Relaxed structures from a DFT study of these cases:
- H2O adsorbed on a full inhibitor layer of benzenethiol (bound by PhSH + NH2* → C6H5S* + NH3; 3.4 per nm²) on amorphous Si3N4 with 4.3 NH2 and 4.3 NH per nm²
- the reaction C6H5S* + H2O → PhSH + OH* at a full inhibitor layer of benzenethiol (bound by PhSH + NH2* → C6H5S* + NH3; 3.4 per nm²) on amorphous Si3N4 with 4.3 NH2 and 4.3 NH per nm²

They can include metastable forms and reference structures, such as a clean host or a free molecule. Learned potentials proposed many of the starting structures, and made any amorphous part.

A slab (C24H42N42OS4Si31), relaxed in r2SCAN+rVV10 with the first 39 atoms held:
144
Lattice="10.7284 0 0 0.5929 10.8538 0 0 0 30" pbc="T T F"
H 2.188 4.547 6
H 5.754 2.33 6.18
H 10.494 4.261 6.169
H 3.997 7.335 6.398
H 6.981 8.052 6.417
H 3.483 2.948 6.589
H 6.258 10.457 6.727
H 5.228 4.859 6.786
Si 1.007 4.577 6.898
H 1.956 8.568 7.009
H 10.335 1.802 7.178
N 3.734 6.919 7.282
Si 5.192 1.868 7.478
N 3.711 2.662 7.536
N 8.811 6.255 7.483
H 2.967 10.382 7.474
N 5.474 0.144 7.553
H 8.732 0.884 7.606
H 11.187 8.916 7.608
N 0.959 6.191 7.706
Si 7.428 7.49 7.714
N 8.138 0.096 7.828
Si 4.791 5.75 7.882
Si 2.231 7.385 7.867
N 10.335 8.554 8.019
N 1.193 3.546 8.275
Si 10.277 6.88 8.401
N 3.258 10.443 8.433
Si 10.619 2.415 8.501
N 6.178 6.616 8.522
Si 6.697 0.455 8.707
N 6.376 2.136 8.839
Si 2.889 3.427 8.774
Si 9.291 9.658 8.783
Si 8.696 4.95 8.914
N 7.897 8.588 8.904
N 9.094 3.269 8.985
N 3.942 4.813 9.137
N 2.371 7.853 9.543
Si 2.254 0.794 9.613
N 0.536 1.147 9.562
Si 3.479 9.255 9.634
Si 7.491 3.035 9.846
N 9.795 5.962 9.774
N 7.274 4.749 9.892
N 3.059 2.272 10.012
N 4.98 8.632 9.988
Si 6.626 8.935 10.018
Si 6.418 6.205 10.221
N 7.099 10.538 10.337
N 9.64 10.541 10.306
Si 3.936 5.075 10.825
N 3.399 10.556 10.804
Si 10.517 0.285 10.898
Si 2.005 7.071 11.103
N 5.008 6.27 11.229
N 6.952 7.64 11.155
N 2.327 5.339 11.302
Si 10.06 5.767 11.428
N 7.759 2.484 11.484
Si 8.422 10.315 11.501
Si 3.632 2.44 11.638
Si 4.782 7.942 11.631
N 0.967 9.708 11.607
N 4.636 3.781 11.659
N 0.404 7.074 11.681
N 10.551 4.13 11.79
N 3.08 8.016 12.119
N 4.721 1.235 12.174
N 10.465 1.381 12.273
Si 9.432 2.813 12.29
N 8.984 8.836 12.298
Si 4.341 10.69 12.251
Si 1.453 4.259 12.381
Si 10.655 8.567 12.381
Si 6.422 1.713 12.516
N 8.745 6.033 12.481
N 2.21 2.701 12.632
H 4.863 4.097 12.599
Si 7.936 7.505 12.555
N 5.215 9.279 12.674
Si 2.142 9.344 12.825
N 7.25 0.274 12.878
H 6.134 9.498 13.043
H 8.573 5.3 13.169
Si 1.249 1.37 13.258
N 2.915 10.83 13.319
H 7.694 0.086 13.788
N 0.874 8.736 13.837
N 9.083 3.348 13.862
S 6.079 2.947 14.297
S 1.178 5.231 14.297
H 8.364 2.957 14.449
H 9.826 3.782 14.397
S 6.871 7.496 14.427
H 0.968 7.925 14.438
H 4.525 0.444 14.709
H 3.047 7.325 14.971
H 9.481 0.383 15.198
C 2.689 5.219 15.241
S 0.502 1.684 15.294
O 9.229 10.753 15.284
C 5.189 0.608 15.546
C 3.336 6.428 15.505
C 8.174 6.88 15.494
H 9.289 8.721 15.481
C 5.997 1.74 15.597
H 2.63 3.123 15.658
H 7.261 4.955 15.72
H 1.67 9.688 15.67
C 3.111 4.062 15.89
C 9.227 7.713 15.868
H 8.196 0.297 16.045
C 8.082 5.593 16.022
C 4.357 6.477 16.447
C 1.428 0.768 16.517
H 5.191 9.656 16.51
C 2.086 10.23 16.509
H 4.86 7.417 16.64
C 5.81 10.54 16.584
C 6.772 1.976 16.737
H 7.381 2.869 16.789
C 4.113 4.124 16.85
C 10.191 7.248 16.755
C 9.052 5.142 16.911
H 11.005 7.906 17.04
C 4.734 5.332 17.139
H 8.996 4.136 17.313
C 10.111 5.964 17.279
H 4.403 3.22 17.371
C 1.89 1.476 17.628
H 2.67 8.474 17.585
C 2.627 9.558 17.598
H 1.807 2.555 17.651
C 6.597 10.76 17.707
C 6.765 1.069 17.791
H 5.518 5.382 17.886
H 10.871 5.602 17.961
H 6.611 10.038 18.514
C 2.43 0.794 18.711
H 7.372 1.265 18.668
C 3.099 10.261 18.7
H 3.516 9.731 19.548
H 2.787 1.354 19.568

A slab (C24H42N42OS4Si31), relaxed in r2SCAN+rVV10 with the first 39 atoms held:
144
Lattice="10.7284 0 0 0.5929 10.8538 0 0 0 30" pbc="T T F"
H 2.188 4.547 6
H 5.754 2.33 6.18
H 10.494 4.261 6.169
H 3.997 7.335 6.398
H 6.981 8.052 6.417
H 3.483 2.948 6.589
H 6.258 10.457 6.727
H 5.228 4.859 6.786
Si 1.007 4.577 6.898
H 1.956 8.568 7.009
H 10.335 1.802 7.178
N 3.734 6.919 7.282
Si 5.192 1.868 7.478
N 3.711 2.662 7.536
N 8.811 6.255 7.483
H 2.967 10.382 7.474
N 5.474 0.144 7.553
H 8.732 0.884 7.606
H 11.187 8.916 7.608
N 0.959 6.191 7.706
Si 7.428 7.49 7.714
N 8.138 0.096 7.828
Si 4.791 5.75 7.882
Si 2.231 7.385 7.867
N 10.335 8.554 8.019
N 1.193 3.546 8.275
Si 10.277 6.88 8.401
N 3.258 10.443 8.433
Si 10.619 2.415 8.501
N 6.178 6.616 8.522
Si 6.697 0.455 8.707
N 6.376 2.136 8.839
Si 2.889 3.427 8.774
Si 9.291 9.658 8.783
Si 8.696 4.95 8.914
N 7.897 8.588 8.904
N 9.094 3.269 8.985
N 3.942 4.813 9.137
N 2.371 7.853 9.543
N 0.54 1.139 9.548
Si 2.259 0.799 9.613
Si 3.485 9.258 9.628
Si 7.496 3.03 9.839
N 9.798 5.956 9.775
N 7.273 4.74 9.891
N 3.055 2.281 10.024
N 4.984 8.637 10.011
Si 6.643 8.92 10.041
Si 6.427 6.199 10.215
N 7.102 10.534 10.34
N 9.64 10.541 10.312
Si 3.93 5.086 10.827
N 3.415 10.558 10.798
Si 10.522 0.285 10.889
Si 1.974 7.066 11.099
N 7.036 7.589 11.1
N 5.012 6.282 11.23
N 2.315 5.339 11.309
Si 10.051 5.765 11.433
N 7.773 2.471 11.467
Si 8.42 10.356 11.513
Si 4.712 7.938 11.617
N 0.968 9.709 11.605
Si 3.632 2.451 11.656
N 4.624 3.8 11.675
N 11.107 7.087 11.68
N 10.549 4.13 11.791
N 3.045 7.991 12.132
N 4.737 1.256 12.184
N 10.487 1.386 12.247
Si 4.379 10.698 12.231
Si 9.438 2.799 12.286
N 8.959 8.875 12.346
Si 1.442 4.251 12.389
Si 10.64 8.584 12.393
Si 6.435 1.775 12.539
N 8.767 6.045 12.518
Si 7.936 7.509 12.535
H 4.847 4.124 12.614
N 5.279 9.281 12.583
N 2.208 2.699 12.661
Si 2.141 9.347 12.824
N 7.367 0.397 12.906
H 8.569 5.31 13.197
Si 1.252 1.341 13.256
N 2.953 10.815 13.307
H 5.582 9.163 13.546
H 7.809 10.689 13.733
N 0.871 8.748 13.838
N 9.1 3.334 13.86
S 6.089 3.022 14.294
S 1.179 5.216 14.329
H 9.871 3.753 14.365
S 6.817 7.436 14.384
H 8.461 2.869 14.483
H 0.959 7.955 14.462
H 4.443 0.655 14.869
H 3.156 7.184 15.043
H 8.893 9.429 15.017
S 0.363 1.368 15.245
C 2.682 5.099 15.282
C 6.176 1.748 15.539
C 5.264 0.691 15.576
C 3.406 6.261 15.555
C 8.106 7.51 15.613
H 2.003 9.529 15.642
H 2.477 3.007 15.679
C 8.939 8.621 15.735
C 3.03 3.906 15.911
H 7.548 5.606 16.438
C 1.408 0.634 16.497
C 7.169 1.844 16.516
H 7.864 2.678 16.521
H 10.401 3.128 16.456
C 4.441 6.227 16.483
C 2.297 10.124 16.492
C 5.985 10.56 16.547
C 8.18 6.479 16.551
H 5.283 9.736 16.556
H 10.228 4.629 16.659
H 5.004 7.13 16.69
C 4.054 3.884 16.847
C 9.845 8.696 16.784
H 10.49 9.563 16.86
O 9.981 3.779 17.042
C 4.756 5.046 17.143
H 4.301 2.953 17.344
C 7.266 0.868 17.501
C 6.984 10.642 17.509
C 1.712 1.397 17.627
C 9.066 6.581 17.619
H 3.086 8.468 17.592
C 2.888 9.535 17.602
H 1.45 2.447 17.661
C 9.905 7.685 17.734
H 5.552 5.029 17.879
H 8.045 0.951 18.25
H 9.11 5.78 18.347
H 7.082 9.865 18.259
H 10.602 7.757 18.56
C 2.322 0.802 18.725
C 3.206 10.298 18.719
H 2.556 1.407 19.593
H 3.67 9.836 19.582

A slab (C24H40N42S4Si31), relaxed in r2SCAN+rVV10 with the first 39 atoms held:
141
Lattice="10.7284 0 0 0.5929 10.8538 0 0 0 30" pbc="T T F"
H 2.188 4.547 6
H 5.754 2.33 6.18
H 10.494 4.261 6.169
H 3.997 7.335 6.398
H 6.981 8.052 6.417
H 3.483 2.948 6.589
H 6.258 10.457 6.727
H 5.228 4.859 6.786
Si 1.007 4.577 6.898
H 1.956 8.568 7.009
H 10.335 1.802 7.178
N 3.734 6.919 7.282
Si 5.192 1.868 7.478
N 3.711 2.662 7.536
N 8.811 6.255 7.483
H 2.967 10.382 7.474
N 5.474 0.144 7.553
H 8.732 0.884 7.606
H 11.187 8.916 7.608
N 0.959 6.191 7.706
Si 7.428 7.49 7.714
N 8.138 0.096 7.828
Si 4.791 5.75 7.882
Si 2.231 7.385 7.867
N 10.335 8.554 8.019
N 1.193 3.546 8.275
Si 10.277 6.88 8.401
N 3.258 10.443 8.433
Si 10.619 2.415 8.501
N 6.178 6.616 8.522
Si 6.697 0.455 8.707
N 6.376 2.136 8.839
Si 2.889 3.427 8.774
Si 9.291 9.658 8.783
Si 8.696 4.95 8.914
N 7.897 8.588 8.904
N 9.094 3.269 8.985
N 3.942 4.813 9.137
N 2.371 7.853 9.543
Si 2.258 0.799 9.616
N 0.54 1.141 9.554
Si 3.48 9.26 9.634
Si 7.492 3.032 9.838
N 9.799 5.955 9.772
N 7.272 4.741 9.888
N 3.061 2.278 10.021
N 4.98 8.645 10.028
Si 6.64 8.92 10.039
Si 6.425 6.2 10.215
N 7.104 10.532 10.339
N 9.645 10.534 10.31
Si 3.934 5.082 10.827
N 3.406 10.56 10.808
Si 10.52 0.29 10.897
Si 1.978 7.063 11.098
N 7.03 7.592 11.097
N 5.01 6.282 11.229
N 2.32 5.337 11.303
Si 10.054 5.763 11.427
N 7.763 2.471 11.468
Si 8.426 10.333 11.505
Si 4.711 7.935 11.631
N 0.96 9.715 11.62
Si 3.636 2.446 11.653
N 4.632 3.794 11.673
N 11.11 7.086 11.67
N 10.556 4.128 11.779
N 3.04 7.991 12.137
N 4.734 1.244 12.184
Si 4.365 10.693 12.248
N 10.479 1.395 12.254
Si 9.434 2.81 12.281
N 8.959 8.856 12.34
Si 1.449 4.25 12.384
Si 10.637 8.575 12.388
Si 6.441 1.737 12.526
N 8.761 6.035 12.501
Si 7.929 7.496 12.532
H 4.872 4.116 12.608
N 5.271 9.275 12.613
N 2.213 2.695 12.652
Si 2.129 9.343 12.837
N 7.379 0.369 12.892
H 8.594 5.294 13.183
Si 1.24 1.356 13.271
N 2.932 10.815 13.327
H 5.508 9.172 13.596
H 7.892 10.679 13.74
N 9.061 3.386 13.832
N 0.86 8.723 13.845
S 1.158 5.225 14.304
S 6.086 2.884 14.351
H 8.31 3.021 14.397
H 9.816 3.769 14.39
S 6.811 7.423 14.381
H 0.964 7.887 14.41
H 4.012 0.937 14.985
H 2.892 7.342 15.167
S 0.375 1.588 15.254
C 2.657 5.204 15.264
C 6.051 1.466 15.433
H 9.161 8.79 15.436
C 4.907 0.677 15.536
H 2.696 3.082 15.534
C 8.111 6.911 15.492
C 3.244 6.422 15.619
H 7.28 4.949 15.741
C 3.143 4.024 15.822
H 1.465 9.638 15.775
C 9.127 7.793 15.858
C 8.07 5.628 16.037
H 8.091 1.734 16.084
C 7.191 1.137 16.17
C 5.514 10.397 16.339
H 4.623 9.786 16.395
C 1.307 0.739 16.517
C 4.276 6.454 16.548
C 1.907 10.2 16.587
C 4.167 4.065 16.76
H 4.727 7.404 16.812
C 10.102 7.381 16.758
C 9.05 5.227 16.938
C 7.187 0.015 16.99
H 10.889 8.071 17.038
C 4.73 5.279 17.134
C 6.649 10.063 17.067
H 4.521 3.139 17.199
H 9.024 4.222 17.346
C 10.069 6.1 17.299
H 1.78 2.565 17.548
C 1.818 1.484 17.582
H 8.672 10.615 17.551
H 6.66 9.173 17.685
C 2.434 9.564 17.705
H 2.435 8.479 17.751
H 5.527 5.309 17.867
H 10.841 5.783 17.99
C 2.351 0.839 18.691
C 2.959 10.305 18.758
H 2.749 1.428 19.509
H 3.37 9.805 19.626

A slab (C18H36N42OS3Si31), relaxed in r2SCAN+rVV10 with the first 39 atoms held:
131
Lattice="10.7284 0 0 0.5929 10.8538 0 0 0 30" pbc="T T F"
H 2.188 4.547 6
H 5.754 2.33 6.18
H 10.494 4.261 6.169
H 3.997 7.335 6.398
H 6.981 8.052 6.417
H 3.483 2.948 6.589
H 6.258 10.457 6.727
H 5.228 4.859 6.786
Si 1.007 4.577 6.898
H 1.956 8.568 7.009
H 10.335 1.802 7.178
N 3.734 6.919 7.282
Si 5.192 1.868 7.478
N 3.711 2.662 7.536
N 8.811 6.255 7.483
H 2.967 10.382 7.474
N 5.474 0.144 7.553
H 8.732 0.884 7.606
H 11.187 8.916 7.608
N 0.959 6.191 7.706
Si 7.428 7.49 7.714
N 8.138 0.096 7.828
Si 4.791 5.75 7.882
Si 2.231 7.385 7.867
N 10.335 8.554 8.019
N 1.193 3.546 8.275
Si 10.277 6.88 8.401
N 3.258 10.443 8.433
Si 10.619 2.415 8.501
N 6.178 6.616 8.522
Si 6.697 0.455 8.707
N 6.376 2.136 8.839
Si 2.889 3.427 8.774
Si 9.291 9.658 8.783
Si 8.696 4.95 8.914
N 7.897 8.588 8.904
N 9.094 3.269 8.985
N 3.942 4.813 9.137
N 2.371 7.853 9.543
Si 2.258 0.795 9.621
N 0.539 1.143 9.56
Si 3.482 9.259 9.635
Si 7.492 3.033 9.839
N 9.796 5.957 9.774
N 7.27 4.741 9.885
N 3.062 2.276 10.019
N 4.98 8.634 10.014
Si 6.639 8.918 10.035
Si 6.429 6.202 10.213
N 7.101 10.532 10.34
N 9.641 10.535 10.311
Si 3.935 5.084 10.828
N 3.413 10.557 10.813
Si 10.513 0.294 10.902
Si 1.972 7.067 11.095
N 7.035 7.591 11.087
N 5.019 6.276 11.244
N 2.319 5.341 11.3
Si 10.04 5.766 11.431
N 7.764 2.484 11.473
Si 8.422 10.329 11.506
Si 4.719 7.937 11.624
N 0.95 9.716 11.626
Si 3.633 2.442 11.65
N 4.627 3.79 11.671
N 11.103 7.084 11.676
N 10.55 4.133 11.786
N 3.041 7.998 12.125
N 4.733 1.247 12.195
N 10.474 1.397 12.264
Si 9.43 2.814 12.289
Si 4.368 10.691 12.264
Si 1.446 4.251 12.373
Si 10.629 8.574 12.396
N 8.949 8.858 12.354
Si 6.442 1.745 12.529
N 8.736 6.028 12.501
Si 7.921 7.5 12.531
N 2.208 2.696 12.645
H 4.858 4.099 12.613
N 5.266 9.269 12.611
Si 2.126 9.345 12.833
N 7.375 0.371 12.886
H 8.621 5.295 13.204
Si 1.24 1.359 13.278
N 2.925 10.816 13.328
H 5.672 9.143 13.53
N 9.075 3.398 13.849
N 0.866 8.708 13.844
H 7.953 10.713 13.756
O 7.059 7.591 13.931
S 1.222 5.217 14.311
H 6.701 6.766 14.276
S 6.109 2.901 14.352
H 8.345 3.007 14.426
H 9.862 3.718 14.401
H 0.996 7.871 14.402
H 3.318 7.203 14.545
H 3.954 1.05 14.988
C 2.807 5.198 15.126
C 3.594 6.352 15.155
S 0.413 1.6 15.28
C 6.026 1.458 15.4
C 4.851 0.715 15.493
H 1.351 9.619 15.733
H 2.577 3.199 15.831
C 3.18 4.094 15.889
H 8.093 1.602 16.007
C 4.718 6.405 15.974
H 5.308 7.315 16.007
C 7.172 1.037 16.08
C 5.432 10.385 16.22
H 4.514 9.812 16.274
C 1.309 0.674 16.519
C 1.837 10.135 16.55
C 4.294 4.158 16.716
C 5.063 5.315 16.768
C 7.739 10.715 16.819
C 6.577 9.953 16.879
H 4.564 3.292 17.311
H 8.637 10.391 17.332
H 5.93 5.364 17.416
H 6.564 9.028 17.444
C 1.867 1.359 17.6
H 1.873 2.441 17.613
H 2.298 8.353 17.644
C 2.353 9.437 17.634
C 2.385 0.653 18.68
C 2.932 10.118 18.7
H 2.817 1.196 19.512
H 3.334 9.572 19.545
